Relaxed structures: Pnma SnS(100) on F-43m GaAs(110)

4 cells of SnS(100) on 3 of GaAs(110), with [010] along [1-10]; the film is strained by +0.8% and −4.3% in the plane and +1.6% along its normal. The learned potential PET-MAD placed the film on the substrate, for up to three pairs of terminations. DFT then relaxed up to 6 Å on each side of the interface, with the rest of the substrate held and the rest of the film rigid, and the same atoms of each slab alone.

The interface (36 As, 36 Ga, 32 S and 32 Sn atoms), relaxed in r2SCAN+rVV10:
136
Lattice="3.9949 0 0 0 16.9491 0 0 0 60.48" pbc="T T F"
As 3.987 1.229 7.562
As 3.987 6.878 7.562
As 3.987 12.528 7.562
Ga 1.99 2.421 8.231
Ga 1.99 8.071 8.231
Ga 1.99 13.72 8.231
Ga 3.994 0.015 9.716
Ga 3.994 5.665 9.716
Ga 3.994 11.314 9.716
As 1.995 4.246 9.816
As 1.995 9.896 9.816
As 1.995 15.546 9.816
As 3.994 1.387 11.782
Ga 1.997 2.811 11.813
As 3.994 7.037 11.782
Ga 1.997 8.46 11.813
As 3.994 12.687 11.782
Ga 1.997 14.11 11.813
Ga 0 0 13.795
As 1.998 4.237 13.795
Ga 0 5.65 13.795
As 1.998 9.887 13.795
Ga 0 11.299 13.795
As 1.998 15.537 13.795
As 0 1.412 15.792
Ga 1.998 2.825 15.792
As 0 7.062 15.792
Ga 1.998 8.475 15.792
As 0 12.712 15.792
Ga 1.998 14.124 15.792
Ga 0 0 17.79
As 1.998 4.237 17.79
Ga 0 5.65 17.79
As 1.998 9.887 17.79
Ga 0 11.299 17.79
As 1.998 15.537 17.79
As 0 1.412 19.787
Ga 1.998 2.825 19.787
As 0 7.062 19.787
Ga 1.998 8.475 19.787
As 0 12.712 19.787
Ga 1.998 14.124 19.787
Ga 0 0 21.785
As 1.998 4.237 21.785
Ga 0 5.65 21.785
As 1.998 9.887 21.785
Ga 0 11.299 21.785
As 1.998 15.537 21.785
As 0 1.412 23.782
Ga 1.998 2.825 23.782
As 0 7.062 23.782
Ga 1.998 8.475 23.782
As 0 12.712 23.782
Ga 1.998 14.124 23.782
As 1.996 4.239 25.78
Ga 3.993 5.653 25.789
As 1.996 9.858 25.806
Ga 3.993 11.289 25.774
As 1.996 15.524 25.795
Ga 3.993 16.943 25.762
As 3.991 1.464 27.733
Ga 1.994 2.887 27.828
As 3.991 7.034 27.833
As 3.991 12.742 27.777
Ga 1.994 8.462 27.852
Ga 1.994 14.165 27.857
Ga 3.989 10.899 29.337
Ga 3.989 16.634 29.345
Ga 3.99 5.299 29.567
As 1.993 3.992 30.011
As 1.991 9.702 29.975
As 1.991 15.42 29.992
Sn 3.954 2.246 32.822
Sn 3.961 6.481 32.792
Sn 3.959 14.93 32.935
Sn 3.963 10.72 32.961
S 1.96 3.996 33.291
S 1.962 8.177 33.25
S 1.966 12.469 33.283
S 1.963 16.707 33.29
S 3.958 6.075 35.339
S 3.958 1.901 35.412
S 3.959 10.285 35.507
S 3.959 14.591 35.538
Sn 1.961 0.159 35.841
Sn 1.96 4.342 35.839
Sn 1.961 8.534 35.854
Sn 1.962 12.857 35.876
Sn 3.962 3.477 38.579
Sn 3.962 7.714 38.579
Sn 3.962 11.952 38.579
Sn 3.962 16.189 38.579
S 1.961 1.767 38.936
S 1.961 6.004 38.936
S 1.961 10.241 38.936
S 1.961 14.479 38.936
S 3.957 3.884 41.179
S 3.957 8.122 41.179
S 3.957 12.359 41.179
S 3.957 16.596 41.179
Sn 1.96 1.359 41.535
Sn 1.96 5.596 41.535
Sn 1.96 9.834 41.535
Sn 1.96 14.071 41.535
Sn 3.953 2.302 44.248
Sn 3.953 6.539 44.248
Sn 3.953 10.777 44.248
Sn 3.953 15.014 44.248
S 1.961 4.011 44.612
S 1.961 8.248 44.612
S 1.961 12.485 44.612
S 1.961 16.723 44.612
S 3.957 1.893 46.844
S 3.957 6.13 46.844
S 3.957 10.367 46.844
S 3.957 14.605 46.844
Sn 1.959 0.183 47.209
Sn 1.959 4.42 47.209
Sn 1.959 8.658 47.209
Sn 1.959 12.895 47.209
Sn 3.955 3.576 49.97
Sn 3.955 7.813 49.97
Sn 3.955 12.051 49.97
Sn 3.955 16.288 49.97
S 1.957 1.84 50.316
S 1.957 6.077 50.316
S 1.957 10.314 50.316
S 1.957 14.552 50.316
S 3.957 3.967 52.529
S 3.957 8.204 52.529
S 3.957 12.442 52.529
S 3.957 16.679 52.529
Sn 1.959 1.489 52.887
Sn 1.959 5.726 52.887
Sn 1.959 9.964 52.887
Sn 1.959 14.201 52.887

The strained slab of Pnma SnS(100) alone (32 S and 32 Sn atoms), relaxed in r2SCAN+rVV10:
64
Lattice="3.9949 0 0 0 16.9491 0 0 0 33.6" pbc="T T F"
Sn 3.952 2.23 6.814
Sn 3.952 6.467 6.813
Sn 3.952 10.704 6.814
Sn 3.952 14.941 6.814
S 1.954 3.98 7.188
S 1.954 8.217 7.189
S 1.954 12.454 7.189
S 1.954 16.692 7.189
S 3.951 1.869 9.377
S 3.951 6.106 9.377
S 3.951 10.343 9.377
S 3.951 14.581 9.377
Sn 1.954 0.125 9.755
Sn 1.954 4.362 9.754
Sn 1.954 8.6 9.755
Sn 1.954 12.837 9.755
Sn 3.954 3.512 12.487
Sn 3.954 7.749 12.487
Sn 3.954 11.987 12.487
Sn 3.954 16.224 12.487
S 1.953 1.802 12.844
S 1.953 6.039 12.844
S 1.953 10.276 12.844
S 1.953 14.514 12.844
S 3.95 3.919 15.086
S 3.95 8.157 15.086
S 3.95 12.394 15.086
S 3.95 16.631 15.086
Sn 1.952 1.394 15.443
Sn 1.952 5.631 15.443
Sn 1.952 9.869 15.443
Sn 1.952 14.106 15.443
Sn 3.946 2.337 18.156
Sn 3.946 6.574 18.156
Sn 3.946 10.812 18.156
Sn 3.946 15.049 18.156
S 1.953 4.046 18.52
S 1.953 8.283 18.52
S 1.953 12.52 18.52
S 1.953 16.758 18.52
S 3.949 1.928 20.752
S 3.949 6.165 20.752
S 3.949 10.402 20.752
S 3.949 14.64 20.752
Sn 1.951 0.218 21.117
Sn 1.951 4.455 21.117
Sn 1.951 8.693 21.117
Sn 1.951 12.93 21.117
Sn 3.947 3.611 23.878
Sn 3.947 7.848 23.878
Sn 3.947 12.086 23.878
Sn 3.947 16.323 23.878
S 1.949 1.875 24.223
S 1.949 6.112 24.223
S 1.949 10.349 24.223
S 1.949 14.586 24.223
S 3.949 4.002 26.436
S 3.949 8.239 26.436
S 3.949 12.476 26.436
S 3.949 16.714 26.436
Sn 1.952 1.524 26.795
Sn 1.952 5.762 26.795
Sn 1.952 9.999 26.795
Sn 1.952 14.236 26.795
